Relaxed point defects in Se3In2 (R3m)

Each is one defect in a periodic cell, named by the atoms that it adds and removes. Nearby atoms may have rearranged, and its site needn't be the most stable one. Unless it was free, the lattice is the bulk crystal's, which may come from another functional.

In in place of one Se atom (In21Se29, charge -1), relaxed in r2SCAN+rVV10:
50
Lattice="10.0922 -3.496 0 -4.0369 2.3307 -9.7558 0 13.9841 0" pbc="T T T"
Se 3.865 2.13 -9.751
Se 0.011 2.225 -9.624
Se 2.02 12.793 -9.614
In 4.04 4.556 -8.494
In -0.003 4.665 -8.463
In -2.02 8.064 -8.54
In 2.048 8.085 -8.487
In 6.054 8.082 -8.525
In 6.082 0.977 -8.383
In -0.057 11.521 -8.399
In 4.135 11.546 -8.312
In -2.101 15.016 -8.348
In 2.011 1.055 -7.975
Se -1.892 3.384 -6.892
Se 6.042 3.379 -6.871
Se 4.049 6.896 -6.859
Se 0.004 6.957 -6.863
Se 6.095 10.286 -6.771
Se -2.043 10.351 -6.843
Se 2.026 10.424 -6.821
Se 4.114 -0.114 -6.656
Se 2.035 3.487 -6.729
Se -0.054 13.839 -6.643
In 7.456 -0.183 -4.391
In 5.951 3.609 -4.3
In -0.107 7.096 -4.307
In 8.094 7.114 -4.313
In 4.03 7.186 -4.322
In 2.12 10.692 -4.262
In 1.831 3.639 -4.186
In 6.397 10.986 -4.217
In 0.067 14.111 -4.081
In 4.57 0.258 -4.001
Se 7.983 2.358 -3.235
Se 6.043 5.969 -3.153
Se 0.051 9.458 -3.153
Se 4.198 9.536 -3.209
Se -0.258 2.522 -3.101
Se 1.966 6.046 -3.126
Se 2.227 13.034 -3.107
Se 3.904 2.666 -2.966
Se 8.149 9.33 -3.004
In 5.675 -1.399 -1.661
Se 1.955 3.414 -0.094
Se 6.068 3.414 -0.072
Se -0.016 6.912 -0.107
Se 4.063 6.934 -0.089
Se 8.072 6.967 -0.066
Se 2.072 10.432 -0.058
Se -0.012 13.871 -0.048

In in place of one Se atom (In21Se29, charge -3), relaxed in r2SCAN+rVV10:
50
Lattice="10.0922 -3.496 0 -4.0369 2.3307 -9.7558 0 13.9841 0" pbc="T T T"
Se 0.115 2.22 -9.737
Se 4.089 2.278 -9.654
Se 2.047 12.793 -9.723
In 6.084 8.144 -8.612
In -0.019 4.598 -8.484
In 2.049 8.108 -8.479
In -1.998 8.083 -8.433
In -0.001 11.567 -8.418
In 4.142 11.597 -8.403
In -2.041 15.061 -8.383
In 6.125 0.996 -8.297
In 4.071 4.615 -8.339
In 2.077 1.077 -8.111
Se 6.077 10.269 -6.892
Se -1.868 3.389 -6.824
Se 0.036 6.936 -6.833
Se 4.07 6.938 -6.834
Se -2.015 10.399 -6.836
Se 2.031 10.409 -6.831
Se 4.065 -0.112 -6.729
Se 6.102 3.405 -6.735
Se 2.052 3.466 -6.72
Se -0.028 13.871 -6.734
In -0.112 7.093 -4.292
In 3.957 7.102 -4.294
In 8.009 7.149 -4.301
In 1.998 10.628 -4.272
In 5.942 11.129 -4.338
In 7.514 -0.162 -4.204
In 1.954 3.527 -4.171
In 5.992 3.527 -4.177
In -0.105 14.085 -4.157
In 4.47 -0.087 -3.982
Se 4.004 9.413 -3.189
Se 7.882 9.442 -3.169
Se 8.06 2.411 -3.101
Se -0.109 2.465 -3.103
Se 5.998 5.949 -3.13
Se 1.921 5.951 -3.12
Se -0.053 9.451 -3.133
Se 1.954 12.939 -3.134
Se 3.964 2.548 -2.926
In 6.161 -1.202 -1.804
Se 4.048 6.938 -0.065
Se 8.044 6.978 -0.126
Se 2.121 10.46 -0.101
Se 0.051 13.929 -0.071
Se 6.092 3.42 -0.009
Se 1.978 3.456 -0.039
Se 0.012 6.924 -0.045

In in place of one Se atom (In21Se29, charge +2, atomic moments summing to 0.6 μB), relaxed in r2SCAN+rVV10:
50
Lattice="10.0922 -3.496 0 -4.0369 2.3307 -9.7558 0 13.9841 0" pbc="T T T"
Se -0.059 2.174 -9.722
Se -2.04 12.881 -9.72
In 2.133 1.103 -8.504
In 0.049 4.553 -8.51
In 4.061 4.603 -8.501
In -1.973 8.071 -8.504
In 0.029 11.491 -8.473
In 2.004 7.988 -8.429
In 6.068 8.032 -8.41
In 3.876 11.519 -8.248
In 6.085 1.376 -8.118
In -1.656 14.906 -7.962
Se 2.066 3.407 -6.857
Se 4.176 -0.091 -6.841
Se -2.003 3.39 -6.818
Se -0.019 6.875 -6.84
Se 4.04 6.932 -6.825
Se 1.987 10.325 -6.752
Se -1.972 10.43 -6.841
Se 6.146 10.436 -6.755
Se 6.074 3.609 -6.697
Se 0.313 13.755 -6.683
In 7.971 0.135 -4.255
In 3.961 0.254 -4.265
In 1.97 3.683 -4.323
In -0.064 7.149 -4.306
In 3.969 7.169 -4.284
In 8.025 7.164 -4.305
In 1.949 10.647 -4.212
In 5.934 10.722 -4.226
In -0.051 14.183 -4.212
In 5.992 3.68 -4.134
Se -0.048 2.532 -3.072
Se 8.039 2.472 -3.061
Se 1.95 6 -3.091
Se -0.082 9.477 -3.065
Se 8.001 9.51 -3.078
Se 5.963 -0.96 -3.004
Se 3.935 2.57 -2.99
Se 6.008 6.067 -3.05
Se 3.966 9.484 -3.028
Se 1.958 12.98 -3.015
In -0.054 12.64 -0.679
Se 6.087 3.401 -0.107
Se 0.049 6.93 -0.07
Se 4.089 6.892 -0.088
Se 8.197 -0.1 -0.046
Se 1.97 3.349 -0.007
Se 8.105 6.903 -0.026
Se 6.036 10.415 -0.043

In in place of one Se atom (In21Se29, charge +4, atomic moments summing to 0.6 μB), loosely relaxed in r2SCAN+rVV10:
50
Lattice="10.0922 -3.496 0 -4.0369 2.3307 -9.7558 0 13.9841 0" pbc="T T T"
Se 2.169 12.754 -9.707
Se -2.044 12.911 -9.669
Se 4.038 9.395 -9.579
In 2.099 1.204 -8.55
In 0.04 4.613 -8.564
In -2.016 8.146 -8.635
In 4.055 4.625 -8.529
In 0.132 11.527 -8.426
In 1.874 7.902 -8.312
In 6.043 8.043 -8.276
In 6.124 1.495 -8.084
In -1.679 15.025 -8.017
In 3.802 11.559 -7.932
Se 2.032 3.477 -6.9
Se -1.949 10.473 -6.895
Se 4.127 0.038 -6.786
Se -2.033 3.455 -6.834
Se -0.139 6.88 -6.827
Se 3.989 6.952 -6.789
Se 6.102 10.55 -6.756
Se 6.071 3.727 -6.712
Se 1.914 10.265 -6.66
Se 0.268 13.825 -6.747
In 1.984 3.635 -4.352
In 7.969 7.137 -4.375
In 7.993 0.117 -4.251
In -0.038 7.016 -4.291
In -0.033 14.19 -4.255
In 4.085 0.201 -4.217
In 3.974 7.149 -4.234
In 2.025 10.633 -4.153
In 5.94 10.707 -4.189
In 6.013 3.669 -4.148
Se -0.034 2.511 -3.082
Se 1.973 5.938 -3.06
Se -0.094 9.467 -3.142
Se 8.046 9.472 -3.11
Se 1.994 13.003 -3.056
Se 8.033 2.449 -3.038
Se 3.952 2.512 -3.032
Se 6.028 6.046 -3.026
Se 4.004 9.458 -2.956
Se 6.017 -0.998 -2.941
In -0.089 11.61 -1.271
Se 1.973 3.408 -0.06
Se 6.102 3.458 -0.138
Se 4.139 6.948 -0.072
Se -0.003 7.049 -0.099
Se 3.968 -0.094 -0.029
Se 8.237 -0.089 -0.044

In in place of one Se atom (In21Se29, charge -2, atomic moments summing to 0.6 μB), relaxed in r2SCAN+rVV10:
50
Lattice="10.0922 -3.496 0 -4.0369 2.3307 -9.7558 0 13.9841 0" pbc="T T T"
Se 0.062 2.21 -9.668
Se 3.991 2.186 -9.667
Se 2.044 12.79 -9.69
In 6.077 8.091 -8.608
In -2.006 8.048 -8.465
In 2.05 8.066 -8.488
In -0.018 4.606 -8.448
In 4.059 4.57 -8.379
In -0.019 11.525 -8.429
In 4.139 11.537 -8.405
In -2.068 15.01 -8.369
In 6.112 0.952 -8.318
In 2.046 1.033 -8.03
Se 6.081 10.241 -6.87
Se -2.024 10.362 -6.853
Se 2.031 10.401 -6.853
Se -1.884 3.355 -6.833
Se 6.071 3.373 -6.775
Se 0.023 6.93 -6.834
Se 4.064 6.91 -6.85
Se 4.093 -0.161 -6.69
Se 2.041 3.45 -6.705
Se -0.041 13.832 -6.686
In 7.456 -0.119 -4.271
In -0.118 7.137 -4.289
In 3.979 7.176 -4.313
In 8.044 7.156 -4.323
In 2.066 10.698 -4.298
In 6.186 11.082 -4.327
In 1.867 3.609 -4.16
In 5.96 3.604 -4.218
In -0.014 14.117 -4.117
In 4.515 0.157 -4.002
Se 0.007 9.505 -3.156
Se 4.104 9.516 -3.225
Se 8.018 2.434 -3.143
Se -0.21 2.512 -3.089
Se 1.935 6.03 -3.117
Se 6.013 6 -3.14
Se 8.013 9.41 -3.095
Se 2.11 13.016 -3.126
Se 3.917 2.637 -2.927
In 5.954 -1.246 -1.727
Se -0.001 6.883 -0.068
Se 4.053 6.907 -0.077
Se 8.05 6.939 -0.128
Se 2.11 10.425 -0.103
Se 0.034 13.884 -0.069
Se 1.962 3.411 -0.049
Se 6.078 3.378 -0.024
